Relaxed surfaces of AgSb4Se7 (P-3m1)

Miller indices refer to the conventional cell with roughly a = 4.1 Å, c = 23.5 Å. A slab's termination, or an adsorbate's site, needn't be the most stable one. Unless it was free, the lattice is the bulk crystal's, which may come from another functional.

A (0001) slab (AgSb4Se7), relaxed in r2SCAN+rVV10 with the first 6 atoms held:
12
Lattice="4.003 0 0 -2.0015 3.4667 0 0 0 33.8705" pbc="T T F"
Ag 0 0 12.065
Se 2.001 1.156 13.599
Sb 0 2.311 15.367
Se 0 0 16.929
Se 2.001 1.156 19.775
Sb 0 2.311 21.332
Se 0 0 7.2
Sb 2.001 1.156 8.754
Se 0 2.311 10.526
Se 0 0 23.224
Sb 2.001 1.156 25.115
Se 0 2.311 26.665
